Relaxed point defects in Ca2Bi2O5 (P-1)

Each is one defect in a periodic cell, named by the atoms that it adds and removes. Nearby atoms may have rearranged, and its site needn't be the most stable one. Unless it was free, the lattice is the bulk crystal's, which may come from another functional.

One interstitial Cu atom (Bi12Ca12CuO30, charge +1), loosely relaxed in r2SCAN:
55
Lattice="10.1114 0.036 0.0249 -0.625 10.1455 0.0053 -4.7661 -3.4597 8.722" pbc="T T T"
Bi 2.63 5.597 0.124
O 6.137 9.232 0.061
Ca 8.328 0.826 0.184
O 7.608 6.597 0.387
O 8.879 3.956 0.609
O 3.214 8.114 0.647
Ca 5.168 1.002 1.219
Ca -0.417 6.151 1.378
O 0.038 1.05 1.518
Ca 2.044 2.143 1.524
Bi 6.182 7.848 1.601
O 0.6 8.219 1.861
O 1.847 5.301 2.061
O 7.199 1.535 2.245
O 4.113 2.808 2.364
O 7.848 8.739 2.52
Ca -0.967 2.937 2.729
Bi 2.783 8.389 2.689
O 5.447 -0.713 2.825
Cu 6.507 3.149 2.779
O 2.637 0.206 2.879
Bi 0.278 -0.423 2.974
Bi 4.226 4.802 3.059
O -0.857 5.214 3.486
O 6.25 4.64 3.821
O 1.103 2.549 3.89
Bi 7.019 0.275 4.09
Ca 1.219 4.947 4.35
Ca 3.416 1.803 4.487
Bi -2.299 6.314 4.556
O -1.708 2.177 4.899
O 3.49 4.173 4.9
O 5.539 1.35 5.161
Bi 0.247 2.004 5.75
Ca 6.561 3.334 5.764
O 2.075 6.545 5.823
Bi 4.405 7.106 5.849
O -0.76 7.384 5.83
Bi 1.901 -1.643 6.046
O -3.3 -1.682 6.097
O 0.583 3.939 6.408
O -2.564 5.231 6.366
O 2.822 1.41 6.699
O 4.033 -1.477 6.827
Bi -1.49 -1.2 7.069
Ca 2.758 4.432 7.17
Ca 5.24 0.412 7.273
Ca -0.534 5.625 7.422
O 4.428 6.009 7.608
O -3.921 2.863 8.048
O 1.48 -1.484 8.094
O -2.808 0.11 8.392
Ca -3.607 5.55 8.422
O -1.551 -2.629 8.592
Bi 2.215 1.063 8.684

One interstitial Cu atom (Bi12Ca12CuO30, charge +3), relaxed in r2SCAN:
55
Lattice="10.1114 0.036 0.0249 -0.625 10.1455 0.0053 -4.7661 -3.4597 8.722" pbc="T T T"
Bi 2.639 5.68 0.104
O 6.109 9.25 0.093
Ca 8.376 0.845 0.252
O 7.6 6.63 0.505
O 8.83 3.909 0.683
O 3.049 8.182 0.678
O 0.354 0.779 1.154
Ca 5.203 1.072 1.225
Ca -0.392 6.052 1.318
Ca 1.986 2.379 1.48
Bi 6.16 7.938 1.699
O 1.895 5.218 2.015
O 0.455 8.115 2.225
O 7.244 1.47 2.328
O 4.097 2.708 2.384
Bi 2.753 8.359 2.734
O 5.416 -0.678 2.885
O 2.598 0.186 2.919
O 7.617 9.041 2.894
Bi 0.365 -0.069 3.029
Ca -1.594 3.222 2.962
Bi 4.562 4.615 3.019
O -0.83 5.379 3.567
O 6.58 4.378 3.723
O 0.961 2.495 3.84
Cu -0.104 7.495 3.932
Bi 6.954 0.307 4.055
Ca 1.325 4.863 4.263
Ca 3.397 1.786 4.469
Bi -2.516 6.227 4.59
O 3.742 4.176 4.934
O -1.869 1.869 4.968
O 5.483 1.284 5.156
O -3.051 -1.15 5.664
O 2.151 6.582 5.719
O -0.691 7.374 5.724
Bi 0.208 2.021 5.781
Ca 6.313 3.347 5.819
Bi 4.287 6.915 5.821
Bi 2.07 -1.505 6.146
O 0.547 3.987 6.334
O -2.691 5.225 6.43
O 2.704 1.398 6.711
O 4.167 -1.53 6.847
Bi -1.312 -1.03 6.991
Ca 2.699 4.362 7.246
Ca 5.327 0.396 7.305
Ca -0.624 5.657 7.414
O 4.347 5.901 7.599
O -3.988 2.721 8.037
O 1.6 -1.39 8.172
O -2.67 0.145 8.279
O -1.492 -2.535 8.431
Ca -3.711 5.825 8.577
Bi 2.185 1.071 8.74

One interstitial Cu atom (Bi12Ca12CuO30, charge -1), loosely relaxed in r2SCAN:
55
Lattice="10.1114 0.036 0.0249 -0.625 10.1455 0.0053 -4.7661 -3.4597 8.722" pbc="T T T"
Bi 2.612 5.842 0.074
O 6.144 9.17 0.08
Ca 8.297 0.806 0.247
O 7.584 6.519 0.428
Cu 4.621 3.927 0.558
O 3.172 8.277 0.692
O 9.098 3.926 0.832
O 0.254 0.743 1.2
Ca 5.193 0.992 1.366
Ca -0.412 6.16 1.403
Ca 1.876 2.3 1.617
Bi 6.176 7.809 1.63
O 0.621 8.208 1.937
O 1.983 5.534 2.078
O 7.269 1.448 2.334
O 4.093 2.848 2.322
O 7.888 8.608 2.55
Bi 2.767 8.405 2.733
O 5.478 -0.76 2.896
Bi 0.247 -0.386 2.924
O 2.606 0.232 2.961
Ca -1.594 3.261 2.973
Bi 4.559 4.823 3.084
O -0.824 5.397 3.594
O 6.56 4.479 3.717
O 0.904 2.642 3.77
Bi 7.056 0.35 4.158
Ca 1.29 4.953 4.243
Ca 3.438 1.84 4.457
Bi -2.378 6.338 4.624
O 3.747 4.119 4.95
O -1.89 2.213 5.071
O 5.473 1.28 5.221
Bi 0.21 2.075 5.736
O 2.072 6.558 5.739
Ca 6.295 3.396 5.811
Bi 4.373 7.163 5.911
O -0.821 7.385 5.878
Bi 1.823 -1.699 6.085
O 0.515 4.041 6.32
O -3.417 -1.667 6.5
O 2.522 1.863 6.508
O -2.676 5.272 6.463
O 3.938 -1.439 6.896
Ca 2.737 4.288 7.128
Bi -1.46 -1.154 7.162
Ca 5.429 0.341 7.427
Ca -0.575 5.658 7.47
O 4.329 5.954 7.577
O -4.152 2.7 8.01
O 1.363 -1.678 8.113
O -2.637 0.213 8.503
Bi 2.375 1.009 8.523
Ca -3.717 5.879 8.555
O -1.508 -2.532 8.708

One interstitial Cu atom (Bi12Ca12CuO30, charge -3), loosely relaxed in r2SCAN:
55
Lattice="10.1114 0.036 0.0249 -0.625 10.1455 0.0053 -4.7661 -3.4597 8.722" pbc="T T T"
Bi 5.886 4.805 0.198
Ca 8.454 0.316 0.419
O 7.534 6.316 0.547
Cu 7.611 2.973 0.576
O 3.112 8.208 0.555
O -0.771 3.699 0.981
O 0.479 0.705 1.204
Ca 5.156 1.278 1.417
Ca 1.425 2.815 1.435
Ca -0.457 6.093 1.452
Bi 6.271 7.775 1.746
O 1.809 5.286 1.822
O 0.698 8.134 1.96
O 3.922 2.985 2.302
O 7.993 8.878 2.257
O 7.317 1.579 2.376
Bi 2.913 8.29 2.645
O 5.49 -0.668 2.671
Bi 0.469 -0.374 2.961
Bi 4.571 4.888 2.996
O 2.704 0.027 3.157
Ca -1.55 3.352 3.184
O 0.989 2.667 3.734
O -0.713 5.435 3.662
O 6.558 4.587 3.786
Bi 7.086 0.47 4.197
Ca 1.417 4.965 4.246
Ca 3.364 1.933 4.295
Bi -2.279 6.397 4.747
O 3.842 4.147 5.03
O 5.421 1.357 5.113
O -1.92 2.144 5.145
O 2.118 6.715 5.586
Bi 0.444 1.989 5.791
Ca 6.192 3.477 5.752
Bi 4.37 7.009 5.837
O -0.706 7.425 5.983
O 0.686 4.012 6.245
O -3.077 -2.243 6.341
Bi 1.965 -1.57 6.269
O 2.668 1.74 6.407
O -2.507 5.165 6.452
O 4.146 -1.445 6.805
Bi -1.496 -1.127 7.117
Ca 2.885 3.988 7.202
Ca 4.773 0.717 7.369
Ca -0.41 5.6 7.483
O 4.372 5.849 7.558
O -2.999 0.249 8.043
O -4.375 2.846 7.967
O 1.773 -2.01 8.299
Ca -3.602 5.965 8.495
Bi -2.373 2.318 8.562
O -1.396 -2.439 8.714
O 1.498 5.347 8.698

One interstitial Cu atom (Bi12Ca12CuO30, charge -2, atomic moments summing to 0.8 μB), loosely relaxed in r2SCAN:
55
Lattice="10.1114 0.036 0.0249 -0.625 10.1455 0.0053 -4.7661 -3.4597 8.722" pbc="T T T"
Bi 6.012 4.838 0.111
Ca 8.471 0.309 0.395
Cu 7.68 2.936 0.514
O 7.528 6.398 0.499
O 3.122 8.125 0.583
O 9.29 3.771 0.993
O 0.478 0.71 1.196
Ca 5.155 1.225 1.429
Ca -0.466 6.117 1.441
Ca 1.428 2.809 1.457
Bi 6.239 7.833 1.745
O 1.795 5.267 1.855
O 0.69 8.138 1.964
O 7.973 8.89 2.247
O 3.927 2.937 2.29
O 7.325 1.572 2.375
O 5.486 -0.69 2.721
Bi 2.88 8.264 2.668
Bi 0.465 -0.359 2.955
Bi 4.594 4.828 2.977
O 2.691 0.012 3.186
Ca -1.57 3.366 3.184
O -0.73 5.45 3.647
O 0.968 2.671 3.731
O 6.561 4.575 3.794
Bi 7.093 0.468 4.197
Ca 1.391 4.978 4.246
Ca 3.359 1.919 4.32
Bi -2.284 6.412 4.738
O 3.825 4.174 4.972
O 5.439 1.372 5.11
O -1.896 2.161 5.158
O 2.118 6.68 5.652
Bi 0.383 1.991 5.754
Ca 6.209 3.484 5.767
Bi 4.384 7.016 5.845
O -0.697 7.427 5.984
Bi 1.972 -1.577 6.236
O 0.644 3.999 6.244
O -3.078 -2.215 6.32
O -2.532 5.185 6.442
O 2.71 1.739 6.462
O 4.144 -1.462 6.839
Bi -1.485 -1.164 7.151
Ca 2.833 4.043 7.155
Ca 4.83 0.712 7.337
Ca -0.473 5.579 7.476
O 4.382 5.827 7.547
O -4.287 2.846 7.985
O -2.995 0.219 8.072
O 1.763 -1.827 8.327
Ca -3.611 5.916 8.51
Bi -2.344 2.277 8.608
O -1.364 -2.535 8.698
O 1.436 5.44 8.707

One interstitial Cu atom (Bi12Ca12CuO30, atomic moments summing to 0.6 μB), loosely relaxed in r2SCAN:
55
Lattice="10.1114 0.036 0.0249 -0.625 10.1455 0.0053 -4.7661 -3.4597 8.722" pbc="T T T"
Bi 2.629 5.693 0.08
O 6.095 9.291 0.108
Ca 8.318 0.881 0.283
O 7.682 6.693 0.375
Cu 4.794 3.508 0.489
O 8.955 3.962 0.735
O 3.202 8.264 0.692
O 0.257 0.75 1.224
Ca 5.195 0.836 1.353
Ca -0.358 6.192 1.409
Ca 1.92 2.247 1.608
Bi 6.184 7.879 1.632
O 0.622 8.209 1.949
O 1.976 5.497 2.085
O 7.255 1.445 2.339
O 4.165 2.8 2.262
O 7.884 8.65 2.58
Bi 2.743 8.34 2.718
Bi 0.265 -0.372 2.947
O 5.519 -0.827 2.96
O 2.642 0.194 2.972
Ca -1.641 3.271 2.962
Bi 4.539 4.765 3.056
O -0.825 5.39 3.585
O 6.543 4.481 3.692
O 0.962 2.61 3.787
Bi 7.061 0.321 4.147
Ca 1.292 4.947 4.26
Ca 3.438 1.808 4.481
Bi -2.373 6.364 4.614
O 3.68 4.121 4.905
O -1.822 2.276 5.085
O 5.51 1.329 5.17
Bi 0.198 2.045 5.703
Ca 6.34 3.408 5.81
O 1.993 6.587 5.796
Bi 4.325 7.212 5.877
O -0.856 7.415 5.921
Bi 1.773 -1.633 6.146
O -3.486 -1.61 6.379
O 0.595 3.973 6.363
O -2.672 5.281 6.432
O 2.813 1.55 6.657
O 3.881 -1.434 6.924
Bi -1.554 -1.137 7.144
Ca 2.761 4.442 7.122
Ca 5.293 0.407 7.328
Ca -0.596 5.603 7.429
O 4.347 6.017 7.557
O -4.068 2.757 8.029
O 1.283 -1.432 8.209
O -2.816 0.175 8.495
Ca -3.714 5.828 8.537
O -1.561 -2.54 8.68
Bi 2.339 1.196 8.666

One interstitial Cu atom (Bi12Ca12CuO30, charge +2, atomic moments summing to 1 μB), loosely relaxed in r2SCAN:
55
Lattice="10.1114 0.036 0.0249 -0.625 10.1455 0.0053 -4.7661 -3.4597 8.722" pbc="T T T"
Bi 2.646 5.543 0.079
O 6.098 9.529 0.143
Ca 8.227 1.348 0.409
O 7.819 6.959 0.399
Cu 8.676 8.822 0.584
O 8.714 3.872 0.723
O 3.303 8.106 0.655
O 0.182 0.445 1.085
Ca 5.218 1.064 1.289
Ca -0.317 6.075 1.421
Ca 1.934 2.149 1.541
Bi 6.058 8.002 1.561
O 0.64 8.131 1.963
O 1.969 5.385 2.058
O 4.062 2.717 2.346
O 7.196 1.603 2.424
O 7.898 8.813 2.352
Bi 2.796 8.275 2.684
O 5.463 -0.724 2.888
O 2.606 0.134 2.922
Bi 0.397 -0.394 3.01
Bi 4.54 4.638 2.98
Ca -1.677 3.352 3.083
O -0.766 5.397 3.591
O 0.826 2.471 3.689
O 6.529 4.551 3.775
Bi 7.032 0.358 4.125
Ca 1.331 4.893 4.231
Ca 3.463 1.732 4.431
Bi -2.319 6.38 4.638
O 3.665 4.095 4.813
O -1.865 2.235 5.135
O 5.514 1.326 5.208
Bi 0.145 1.97 5.644
Ca 6.34 3.443 5.843
O 2.056 6.486 5.844
Bi 4.384 6.999 5.944
O -0.712 7.476 5.974
Bi 1.92 -1.687 6.079
O -3.248 -1.99 6.268
O 0.652 3.865 6.313
O -2.49 5.234 6.399
O 2.955 1.557 6.753
Ca 2.842 4.084 6.941
O 4.066 -1.568 6.951
Bi -1.521 -1.176 7.136
Ca 5.19 0.467 7.327
Ca -0.407 5.584 7.355
O 4.562 5.555 7.514
O 1.515 -1.068 8.132
O -3.949 2.749 8.07
O -2.909 0.077 8.449
Ca -3.435 5.713 8.475
Bi 2.147 1.104 8.622
O -1.461 -2.557 8.688
